Relaxed structures from a DFT study of In on Si's site next to interstitial Si in Si (Fd-3m)

They can include metastable forms and reference structures, such as a clean host or a free molecule. Learned potentials proposed many of the starting structures, and made any amorphous part.

A periodic cell (InSi256, net moment 1 μB), relaxed in DD-r2SCAN (8.5% exact exchange):
257
Lattice="-10.8755 10.8755 10.8755 10.8755 -10.8755 10.8755 10.8755 10.8755 -10.8755" pbc="T T T"
Si 9.518 9.519 -9.512
Si 10.88 8.161 -8.154
Si 8.156 10.877 -8.155
Si 9.524 6.805 -6.796
Si 6.797 9.517 -6.796
Si 5.444 5.438 -5.437
Si 10.875 5.438 -5.438
Si 8.157 8.157 -5.438
Si 8.146 13.597 -5.446
Si 9.517 4.079 -4.078
Si 6.797 6.798 -4.078
Si 12.235 6.796 -4.08
Si 4.079 9.516 -4.077
Si 9.514 9.516 -4.08
Si 6.791 12.236 -4.084
Si 4.078 14.953 -4.075
Si 4.083 4.11 -4.046
Si 5.442 2.723 -2.711
Si 10.875 2.719 -2.718
Si 16.312 2.721 -2.719
Si 8.156 5.438 -2.719
Si 13.593 5.428 -2.729
Si 2.72 5.456 -2.697
Si 5.438 8.157 -2.718
Si 10.874 8.156 -2.723
Si 2.721 10.875 -2.718
Si 8.147 10.874 -2.729
Si 5.439 13.594 -2.719
Si 2.721 16.271 -2.674
Si 4.08 1.362 -1.356
Si 14.953 1.361 -1.358
Si 20.388 1.359 -1.353
Si 1.364 4.072 -1.359
Si 6.8 4.081 -1.353
Si 12.234 4.078 -1.36
Si 9.516 6.798 -1.361
Si 14.953 6.78 -1.373
Si 1.362 9.516 -1.36
Si 6.796 9.516 -1.36
Si 4.079 12.235 -1.358
Si 9.498 12.234 -1.373
Si 4.078 17.67 -1.353
Si 1.356 20.389 -1.352
Si 9.528 1.36 -1.345
Si 4.079 6.81 -1.345
Si 1.356 14.928 -1.332
Si -0.001 0.002 0.004
Si 5.435 0.002 0.002
Si 10.883 0.001 0.008
Si 16.298 0.003 0.016
Si 2.72 2.717 0.002
Si 8.158 2.718 0.003
Si 13.593 2.72 -0.001
Si 0.008 5.428 0.001
Si 5.436 5.439 0.003
Si 10.873 5.437 -0.001
Si 13.587 8.14 -0.03
Si 2.719 8.165 0.008
Si 8.155 8.155 -0.001
Si 0.003 10.873 -0.001
Si 5.439 10.875 -0.001
Si 10.859 10.868 -0.03
Si 2.721 13.579 0.016
Si 0.004 16.313 0.008
Si 4.078 -1.358 1.362
Si 9.514 -1.357 1.359
Si 14.947 -1.361 1.367
Si 1.36 1.36 1.362
Si 6.796 1.358 1.36
Si 12.241 1.36 1.363
Si 17.671 1.361 1.362
Si -1.358 4.077 1.362
Si 4.077 4.077 1.36
Si 9.514 4.076 1.362
Si 14.953 4.078 1.357
Si 1.361 6.796 1.359
Si 6.794 6.795 1.362
Si 12.236 6.791 1.362
Si -1.354 9.512 1.356
Si 4.079 9.523 1.363
Si 9.509 9.518 1.362
Si 1.357 12.229 1.367
Si 6.797 12.234 1.357
Si -1.354 14.962 1.366
Si 4.079 14.953 1.362
Si 1.362 17.675 1.363
Si 5.436 -2.718 2.72
Si 10.873 -2.717 2.717
Si 16.313 -2.718 2.722
Si 2.714 -0.005 2.72
Si 8.157 0 2.718
Si 13.596 0.001 2.722
Si 0 2.718 2.72
Si 5.42 2.702 2.718
Si 10.877 2.719 2.717
Si 16.31 2.721 2.718
Si -2.717 5.436 2.719
Si 2.719 5.439 2.718
Si 8.112 5.394 2.719
Si 13.592 5.433 2.72
Si 10.778 8.06 2.71
Si 0.002 8.155 2.717
Si 5.437 8.159 2.717
Si -2.703 10.877 2.719
Si 2.719 10.878 2.722
Si 8.151 10.874 2.72
Si 0 13.595 2.722
Si 5.439 13.592 2.718
Si -2.707 16.326 2.725
Si 2.72 16.313 2.721
Si 4.08 -4.08 4.079
Si 14.959 -4.076 4.085
Si 1.359 -1.359 4.081
Si 6.799 -1.361 4.076
Si 12.242 -1.362 4.072
Si 4.068 1.35 4.08
Si -1.362 1.362 4.079
Si 9.52 1.358 4.074
Si 14.955 1.36 4.078
Si 6.768 4.05 4.082
Si 1.357 4.081 4.076
Si 12.233 4.075 4.082
Si 17.665 4.083 4.074
Si 9.449 6.73 4.087
Si -1.363 6.802 4.076
Si 4.077 6.801 4.074
Si 14.942 6.803 4.075
Si -4.073 9.534 4.083
Si 1.357 9.524 4.072
Si 6.793 9.515 4.082
Si -1.357 12.24 4.085
Si 4.078 12.236 4.078
Si 9.521 12.223 4.075
Si 6.801 14.946 4.074
Si -4.064 14.969 4.07
Si 1.36 14.954 4.079
Si 11.935 9.216 4.348
Si 10.881 -5.439 5.438
Si 2.719 -2.72 5.438
Si 8.161 -2.722 5.432
Si 13.596 -2.718 5.44
Si -0.002 0.001 5.438
Si 5.439 -0.003 5.434
Si 10.891 0.001 5.423
Si 16.31 0 5.436
Si 2.715 2.721 5.434
Si 8.157 2.712 5.434
Si 13.598 2.719 5.439
Si -0.004 5.442 5.432
Si 5.43 5.438 5.434
Si 10.867 5.423 5.446
Si 8.141 8.149 5.446
Si -2.721 8.162 5.438
Si 2.719 8.173 5.423
Si 0 10.878 5.44
Si 5.437 10.88 5.439
Si -2.719 13.601 5.438
Si 2.718 13.592 5.436
Si 5.44 16.303 5.43
Si 13.582 8.07 5.526
Si -5.4 10.888 5.483
Si 10.789 10.864 5.526
Si 6.803 -4.093 6.783
Si 12.239 -4.079 6.799
Si 4.083 -1.361 6.793
Si 9.541 -1.364 6.772
Si 1.357 1.364 6.793
Si 6.803 1.354 6.788
Si 12.241 1.358 6.795
Si -1.375 4.084 6.783
Si 4.072 4.085 6.788
Si 9.511 4.067 6.803
Si -4.084 6.803 6.795
Si 1.354 6.823 6.771
Si 6.786 6.792 6.803
Si -1.361 9.521 6.799
Si 4.076 9.522 6.795
Si -4.047 12.24 6.83
Si 1.359 12.236 6.799
Si 6.796 12.236 6.8
Si 4.078 14.948 6.791
Si 12.225 6.732 6.864
Si 9.45 9.506 6.864
Si 5.439 -2.74 8.135
Si 2.719 0 8.147
Si 8.197 0.002 8.115
Si -0.022 2.721 8.135
Si 5.448 2.729 8.137
Si 2.72 5.479 8.115
Si 8.161 -5.444 8.154
Si 10.88 -2.72 8.155
Si 10.881 2.713 8.156
Si -2.725 5.442 8.154
Si 8.156 5.438 8.158
Si 10.868 8.149 8.175
Si -5.444 8.158 8.157
Si -0.002 8.162 8.155
Si 5.431 8.163 8.156
Si -8.159 10.874 8.167
Si -2.701 10.877 8.179
Si 2.718 10.878 8.158
Si 8.114 10.878 8.201
Si 6.89 -1.42 9.429
Si 1.298 4.172 9.429
Si 6.799 -6.797 9.517
Si 9.531 -4.095 9.513
Si 1.362 -1.356 9.504
Si 4.079 1.361 9.496
Si 9.525 1.354 9.51
Si -4.079 4.08 9.517
Si 6.799 4.081 9.514
Si -1.376 6.812 9.513
Si 4.073 6.807 9.509
Si 9.511 6.792 9.529
Si -4.085 9.521 9.517
Si 1.358 9.519 9.516
Si 6.77 9.513 9.544
Si 5.575 -0.03 10.761
Si 2.688 2.857 10.761
Si 8.156 -8.155 10.879
Si 5.437 -5.438 10.876
Si 8.179 -2.742 10.877
Si -2.72 2.719 10.876
Si 8.18 2.73 10.864
Si -5.436 5.438 10.88
Si -0.024 5.461 10.877
Si 5.448 5.462 10.864
Si -8.155 8.157 10.88
Si -2.73 8.166 10.876
Si 2.716 8.16 10.875
Si 8.156 8.161 10.884
Si 4.156 -1.406 12.114
Si 3.718 1 12.125
Si 1.312 1.438 12.113
Si 6.8 -4.084 12.238
Si 6.839 1.356 12.212
Si -1.366 4.082 12.237
Si 4.074 4.121 12.212
Si -4.08 6.8 12.238
Si 1.355 6.803 12.232
Si 6.805 6.803 12.241
Si 5.45 2.732 13.549
Si 5.451 -2.71 13.599
Si 0.008 2.732 13.599
Si -2.721 5.44 13.595
Si 2.72 5.454 13.594
In 2.539 -0.178 13.998
Si 1.377 4.084 14.959
Si -1.356 6.794 14.952
Si 4.186 1.468 15.067
Si 5.432 -5.431 16.311
Si -2.712 2.714 16.311
Si 2.73 2.757 16.358
Si 4.069 -1.356 17.676
Si 1.363 1.35 17.676
Si -1.354 4.073 17.67
Si 0.001 2.713 19.032

A periodic cell (InSi256, charge +1), relaxed in r2SCAN:
257
Lattice="-10.8885 10.8885 10.8885 10.8885 -10.8885 10.8885 10.8885 10.8885 -10.8885" pbc="T T T"
Si 9.529 9.532 -9.524
Si 10.899 8.177 -8.167
Si 8.166 10.891 -8.165
Si 9.547 6.826 -6.8
Si 6.807 9.532 -6.803
Si 10.892 5.446 -5.443
Si 5.444 5.459 -5.431
Si 8.167 8.17 -5.443
Si 13.611 8.164 -5.447
Si 10.885 10.889 -5.447
Si 8.16 13.611 -5.448
Si 4.085 4.091 -4.071
Si 9.536 4.087 -4.074
Si 6.808 6.815 -4.073
Si 12.252 6.805 -4.083
Si 4.085 9.529 -4.081
Si 9.527 9.531 -4.083
Si 6.802 12.25 -4.086
Si 4.082 14.968 -4.08
Si 5.444 2.722 -2.718
Si 10.892 2.723 -2.716
Si 16.33 2.724 -2.722
Si 2.72 5.45 -2.716
Si 8.167 5.446 -2.719
Si 13.609 5.438 -2.727
Si 5.444 8.171 -2.716
Si 10.886 8.165 -2.727
Si 2.724 10.888 -2.722
Si 8.16 10.887 -2.727
Si 5.445 13.609 -2.722
Si 2.725 16.286 -2.675
Si 4.083 1.362 -1.358
Si 9.53 1.362 -1.358
Si 14.97 1.362 -1.36
Si 20.413 1.36 -1.357
Si 1.362 4.079 -1.362
Si 6.806 4.085 -1.359
Si 12.251 4.084 -1.357
Si 4.083 6.808 -1.358
Si 9.529 6.808 -1.358
Si 14.973 6.793 -1.369
Si 1.365 9.525 -1.363
Si 6.806 9.529 -1.356
Si 4.084 12.248 -1.36
Si 9.515 12.252 -1.369
Si 4.082 17.691 -1.357
Si 1.357 20.413 -1.354
Si 1.358 14.942 -1.331
Si -0.001 0.003 0.002
Si 5.443 0 0
Si 10.889 0.001 0.002
Si 16.315 0.004 0.017
Si 2.721 2.721 0
Si 8.166 2.72 -0.001
Si 13.61 2.722 0.001
Si 0.004 5.438 -0.001
Si 5.442 5.444 -0.001
Si 10.888 5.446 0.002
Si 16.332 5.44 0
Si 2.722 8.167 0.002
Si 8.168 8.166 0.002
Si 13.604 8.158 -0.021
Si 0.006 10.885 0
Si 5.444 10.888 0.001
Si 10.879 10.882 -0.02
Si 2.725 13.593 0.017
Si 8.162 13.611 0
Si 0.006 16.333 0.007
Si 4.083 -1.36 1.362
Si 9.525 -1.36 1.358
Si 14.962 -1.36 1.37
Si 1.361 1.361 1.362
Si 6.804 1.36 1.36
Si 12.25 1.361 1.361
Si 17.692 1.362 1.363
Si -1.359 4.08 1.361
Si 4.081 4.082 1.36
Si 9.524 4.08 1.362
Si 14.972 4.08 1.361
Si 1.362 6.804 1.358
Si 6.801 6.803 1.362
Si 12.25 6.803 1.372
Si -1.353 9.522 1.355
Si 4.082 9.528 1.361
Si 9.524 9.529 1.372
Si 1.362 12.241 1.37
Si 6.802 12.25 1.361
Si -1.349 14.979 1.369
Si 4.084 14.971 1.363
Si 1.365 17.696 1.365
Si 5.442 -2.721 2.722
Si 10.885 -2.719 2.722
Si 16.333 -2.715 2.726
Si 2.719 -0.003 2.721
Si 8.166 -0.001 2.72
Si 13.607 0.002 2.725
Si 0 2.721 2.722
Si 5.427 2.705 2.719
Si 10.888 2.72 2.72
Si 16.332 2.722 2.723
Si -2.717 5.438 2.724
Si 2.721 5.444 2.72
Si 8.119 5.398 2.719
Si 13.608 5.435 2.724
Si 10.788 8.066 2.727
Si 0.002 8.164 2.722
Si 5.442 8.166 2.72
Si -2.702 10.888 2.723
Si 2.723 10.886 2.725
Si 8.157 10.887 2.724
Si 0.006 13.611 2.726
Si 5.444 13.61 2.723
Si 2.724 16.333 2.723
Si -2.69 16.366 2.721
Si 14.977 -4.075 4.088
Si 1.365 -1.357 4.084
Si 6.807 -1.363 4.079
Si 12.253 -1.362 4.079
Si -1.363 1.364 4.082
Si 4.074 1.352 4.082
Si 9.529 1.358 4.079
Si 14.971 1.361 4.083
Si 1.359 4.085 4.079
Si 6.775 4.054 4.086
Si 12.246 4.076 4.087
Si 17.689 4.084 4.082
Si 9.453 6.732 4.098
Si -1.361 6.805 4.08
Si 4.079 6.808 4.079
Si 14.96 6.803 4.082
Si -4.069 9.531 4.08
Si 1.36 9.531 4.079
Si 6.798 9.524 4.087
Si 4.082 12.25 4.083
Si 9.524 12.238 4.082
Si -1.353 12.255 4.088
Si -4.017 15.039 4.121
Si 1.365 14.974 4.085
Si 6.806 14.967 4.082
Si 11.927 9.205 4.406
Si 10.886 -5.439 5.446
Si 8.167 -2.723 5.441
Si 13.611 -2.719 5.447
Si 5.444 -0.003 5.438
Si 10.899 0.001 5.434
Si 16.331 0.001 5.444
Si 2.718 2.723 5.438
Si 8.166 2.715 5.438
Si 13.613 2.72 5.445
Si -0.001 5.446 5.441
Si 5.437 5.444 5.438
Si -2.718 8.165 5.446
Si 2.722 8.177 5.434
Si 0.002 10.889 5.447
Si 5.442 10.891 5.445
Si 2.722 13.609 5.444
Si 5.444 16.327 5.44
Si 10.879 5.425 5.453
Si 13.606 8.066 5.545
Si 8.146 8.158 5.453
Si -5.424 10.882 5.453
Si 10.787 10.884 5.545
Si -2.708 13.611 5.458
Si 6.809 -4.093 6.796
Si 12.252 -4.083 6.806
Si 4.088 -1.366 6.797
Si 9.547 -1.366 6.785
Si 1.356 1.367 6.797
Si 6.812 1.353 6.793
Si 12.254 1.358 6.803
Si -1.371 4.087 6.796
Si 4.074 4.09 6.793
Si 9.521 4.069 6.811
Si -4.086 6.808 6.803
Si 1.356 6.826 6.785
Si 6.79 6.8 6.811
Si -1.361 9.531 6.806
Si 4.079 9.532 6.803
Si 6.801 12.249 6.808
Si -4.076 12.252 6.818
Si 1.362 12.252 6.807
Si 4.083 14.969 6.803
Si 12.235 6.732 6.879
Si 9.453 9.513 6.879
Si 2.721 0 8.146
Si 8.199 0.001 8.133
Si 5.461 2.739 8.137
Si 2.723 5.477 8.134
Si 8.167 -5.447 8.165
Si 5.444 -2.735 8.152
Si 10.892 -2.723 8.165
Si -0.014 2.722 8.152
Si 10.894 2.715 8.167
Si -2.726 5.446 8.165
Si 8.169 5.447 8.164
Si -5.447 8.166 8.165
Si -0.001 8.17 8.165
Si 5.437 8.173 8.167
Si 10.879 8.158 8.186
Si -8.169 10.886 8.176
Si -2.717 10.887 8.173
Si 2.721 10.891 8.167
Si 8.119 10.892 8.213
Si 6.806 -6.807 9.526
Si 9.536 -4.093 9.524
Si 1.364 -1.358 9.513
Si 6.872 -1.399 9.46
Si 4.095 1.374 9.478
Si 9.539 1.353 9.521
Si -4.086 4.085 9.526
Si 6.811 4.089 9.522
Si 1.323 4.15 9.46
Si -1.371 6.815 9.524
Si 4.074 6.818 9.521
Si 9.521 6.8 9.542
Si -4.088 9.529 9.527
Si 1.359 9.532 9.526
Si 6.775 9.525 9.557
Si 5.534 -0.001 10.799
Si 2.721 2.812 10.799
Si 8.166 -8.165 10.891
Si 8.181 -2.736 10.888
Si 8.195 2.739 10.872
Si -5.443 5.444 10.891
Si -0.014 5.459 10.888
Si 5.461 5.473 10.872
Si -8.164 8.166 10.891
Si -2.729 8.171 10.888
Si 2.718 8.173 10.888
Si 8.166 8.173 10.896
Si 4.183 -1.41 12.149
Si 1.312 1.462 12.149
Si 6.813 -4.096 12.248
Si 6.854 1.374 12.237
Si -1.374 4.092 12.248
Si 4.095 4.133 12.237
Si -4.087 6.808 12.249
Si 1.355 6.814 12.244
Si 6.812 6.818 12.258
Si 3.876 1.154 12.456
Si 5.464 -2.731 13.617
Si -0.009 2.743 13.617
Si 5.533 2.812 13.611
Si -2.729 5.45 13.612
Si 2.721 5.465 13.611
In 2.439 -0.282 13.893
Si 4.183 1.462 15.021
Si 1.364 4.098 14.969
Si -6.803 6.804 14.971
Si -1.362 6.806 14.969
Si 5.442 -5.442 16.333
Si -2.721 2.72 16.333
Si 2.715 2.743 16.341
Si 4.071 -1.36 17.696
Si 1.362 1.35 17.696
Si -1.359 4.081 17.691
Si -0.001 2.72 19.053

A periodic cell (InSi256, net moment 1 μB), relaxed in r2SCAN:
257
Lattice="-10.8885 10.8885 10.8885 10.8885 -10.8885 10.8885 10.8885 10.8885 -10.8885" pbc="T T T"
Si 9.529 9.531 -9.524
Si 10.893 8.171 -8.164
Si 8.166 10.89 -8.164
Si 9.536 6.814 -6.805
Si 6.805 9.528 -6.804
Si 8.156 13.613 -5.452
Si 5.45 5.445 -5.443
Si 10.888 5.445 -5.444
Si 8.166 8.167 -5.444
Si 4.087 4.113 -4.053
Si 9.528 4.083 -4.082
Si 6.805 6.807 -4.082
Si 12.249 6.804 -4.085
Si 4.084 9.528 -4.082
Si 9.525 9.528 -4.085
Si 6.8 12.25 -4.088
Si 4.083 14.971 -4.08
Si 5.448 2.726 -2.716
Si 10.888 2.723 -2.721
Si 16.331 2.724 -2.722
Si 8.166 5.444 -2.722
Si 13.609 5.435 -2.732
Si 2.723 5.461 -2.702
Si 5.444 8.167 -2.721
Si 10.887 8.165 -2.727
Si 2.724 10.888 -2.721
Si 8.157 10.887 -2.732
Si 5.446 13.61 -2.722
Si 2.724 16.29 -2.677
Si 4.085 1.363 -1.358
Si 14.971 1.362 -1.36
Si 20.413 1.361 -1.355
Si 1.365 4.077 -1.36
Si 6.807 4.086 -1.356
Si 12.249 4.083 -1.362
Si 9.527 6.806 -1.362
Si 14.97 6.789 -1.374
Si 1.364 9.527 -1.361
Si 6.804 9.527 -1.362
Si 4.084 12.249 -1.36
Si 9.51 12.249 -1.374
Si 4.083 17.691 -1.355
Si 1.358 20.414 -1.354
Si 9.538 1.362 -1.348
Si 4.083 6.817 -1.348
Si 1.358 14.945 -1.333
Si 0 0.002 0.004
Si 5.442 0.002 0.001
Si 10.895 0.001 0.008
Si 16.317 0.003 0.016
Si 2.723 2.72 0.001
Si 8.167 2.721 0.002
Si 13.609 2.724 -0.001
Si 0.008 5.434 0.001
Si 5.442 5.446 0.002
Si 10.886 5.444 -0.001
Si 2.723 8.174 0.008
Si 8.165 8.165 -0.001
Si 13.603 8.152 -0.029
Si 0.003 10.886 -0.001
Si 5.445 10.888 -0.001
Si 10.873 10.882 -0.029
Si 2.724 13.596 0.016
Si 0.004 16.333 0.008
Si 4.083 -1.36 1.363
Si 9.526 -1.359 1.36
Si 14.965 -1.362 1.369
Si 1.362 1.361 1.363
Si 6.804 1.36 1.362
Si 12.255 1.362 1.364
Si 17.692 1.362 1.364
Si -1.359 4.082 1.364
Si 4.081 4.082 1.362
Si 9.525 4.081 1.363
Si 14.97 4.083 1.359
Si 1.363 6.804 1.36
Si 6.802 6.803 1.363
Si 12.251 6.8 1.364
Si -1.356 9.523 1.357
Si 4.083 9.533 1.364
Si 9.521 9.529 1.364
Si 1.359 12.243 1.369
Si 6.804 12.249 1.359
Si -1.356 14.98 1.367
Si 4.084 14.971 1.364
Si 1.364 17.696 1.365
Si 5.442 -2.721 2.723
Si 10.886 -2.72 2.721
Si 16.333 -2.721 2.725
Si 2.717 -0.004 2.723
Si 8.166 0 2.721
Si 13.612 0.001 2.725
Si 0 2.721 2.723
Si 5.426 2.705 2.721
Si 10.89 2.722 2.72
Si 16.33 2.724 2.721
Si -2.72 5.442 2.722
Si 2.722 5.445 2.721
Si 8.121 5.4 2.722
Si 13.608 5.439 2.724
Si 10.791 8.069 2.713
Si 0.002 8.165 2.721
Si 5.443 8.169 2.72
Si -2.706 10.889 2.722
Si 2.722 10.89 2.725
Si 8.161 10.887 2.724
Si 0 13.611 2.725
Si 5.445 13.609 2.721
Si -2.709 16.347 2.728
Si 2.723 16.333 2.724
Si 4.085 -4.084 4.084
Si 14.976 -4.081 4.09
Si 1.361 -1.36 4.086
Si 6.807 -1.363 4.081
Si 12.256 -1.363 4.077
Si -1.363 1.363 4.084
Si 4.073 1.351 4.085
Si 9.531 1.36 4.079
Si 14.972 1.361 4.083
Si 1.359 4.086 4.081
Si 6.776 4.055 4.087
Si 12.248 4.08 4.087
Si 17.686 4.087 4.08
Si 9.459 6.738 4.093
Si -1.364 6.809 4.081
Si 4.082 6.809 4.079
Si 14.96 6.81 4.08
Si -4.078 9.544 4.087
Si 1.358 9.535 4.077
Si 6.801 9.526 4.087
Si 9.531 12.238 4.08
Si -1.359 12.255 4.09
Si 4.083 12.251 4.083
Si -4.065 14.99 4.078
Si 1.361 14.972 4.084
Si 6.809 14.965 4.08
Si 11.945 9.224 4.359
Si 10.893 -5.445 5.444
Si 2.722 -2.724 5.445
Si 8.17 -2.725 5.439
Si 13.612 -2.721 5.446
Si -0.002 0.001 5.445
Si 5.445 -0.003 5.441
Si 10.903 0.001 5.43
Si 16.33 0 5.443
Si 2.718 2.723 5.441
Si 8.166 2.715 5.44
Si 13.614 2.722 5.445
Si -0.004 5.448 5.439
Si 5.437 5.444 5.44
Si -2.724 8.171 5.444
Si 2.722 8.182 5.43
Si 0 10.891 5.446
Si 5.443 10.892 5.445
Si -2.722 13.617 5.445
Si 2.721 13.609 5.442
Si 5.446 16.323 5.436
Si 10.88 5.429 5.452
Si 13.599 8.079 5.533
Si 8.15 8.159 5.452
Si -5.409 10.899 5.485
Si 10.8 10.878 5.533
Si 6.811 -4.098 6.792
Si 12.253 -4.084 6.807
Si 4.087 -1.363 6.801
Si 9.552 -1.366 6.78
Si 1.359 1.366 6.801
Si 6.811 1.355 6.796
Si 12.255 1.359 6.803
Si -1.376 4.089 6.792
Si 4.077 4.089 6.796
Si 9.522 4.072 6.811
Si -4.088 6.811 6.803
Si 1.356 6.83 6.78
Si 6.793 6.8 6.811
Si -1.362 9.532 6.807
Si 4.081 9.534 6.803
Si -4.054 12.254 6.835
Si 1.361 12.251 6.807
Si 6.804 12.25 6.808
Si 4.083 14.967 6.8
Si 12.239 6.739 6.873
Si 9.46 9.517 6.873
Si 5.446 -2.743 8.146
Si 8.206 0.002 8.126
Si -0.021 2.724 8.146
Si 5.455 2.733 8.146
Si 2.723 5.485 8.126
Si 8.17 -5.45 8.164
Si 10.893 -2.724 8.165
Si 2.721 0 8.156
Si 10.894 2.716 8.166
Si -2.729 5.448 8.164
Si 8.166 5.445 8.167
Si -5.45 8.168 8.166
Si -0.002 8.171 8.165
Si 5.437 8.173 8.166
Si 10.88 8.159 8.184
Si -8.169 10.887 8.176
Si -2.706 10.89 8.187
Si 2.721 10.891 8.167
Si 8.123 10.891 8.211
Si 6.897 -1.42 9.441
Si 1.302 4.175 9.442
Si 6.807 -6.806 9.528
Si 9.541 -4.099 9.525
Si 1.364 -1.358 9.515
Si 4.084 1.362 9.506
Si 9.537 1.356 9.521
Si -4.084 4.085 9.528
Si 6.808 4.087 9.525
Si -1.378 6.82 9.525
Si 4.077 6.815 9.521
Si 9.522 6.8 9.54
Si -4.09 9.532 9.528
Si 1.36 9.531 9.527
Si 6.778 9.525 9.556
Si 5.578 -0.028 10.776
Si 2.693 2.855 10.777
Si 8.166 -8.164 10.892
Si 5.444 -5.445 10.888
Si 8.188 -2.745 10.89
Si -2.723 2.722 10.888
Si 8.191 2.734 10.876
Si -5.443 5.445 10.892
Si -0.023 5.467 10.89
Si 5.455 5.469 10.876
Si -8.165 8.167 10.892
Si -2.732 8.175 10.889
Si 2.719 8.17 10.888
Si 8.166 8.171 10.897
Si 4.162 -1.406 12.13
Si 1.316 1.439 12.131
Si 3.74 1.017 12.159
Si 6.849 1.359 12.226
Si 4.08 4.127 12.227
Si 1.356 6.811 12.246
Si 6.809 -4.09 12.252
Si -1.368 4.087 12.252
Si -4.085 6.808 12.252
Si 6.813 6.811 12.256
Si 5.458 -2.715 13.614
Si 0.006 2.736 13.614
Si 5.461 2.74 13.567
Si -2.725 5.447 13.611
Si 2.722 5.461 13.61
In 2.536 -0.188 14.007
Si 1.377 4.089 14.975
Si -1.358 6.803 14.97
Si 4.189 1.468 15.077
Si 5.439 -5.437 16.33
Si -2.716 2.717 16.331
Si 2.732 2.758 16.373
Si 4.073 -1.357 17.696
Si 1.364 1.352 17.696
Si -1.356 4.079 17.691
Si 0.001 2.717 19.055
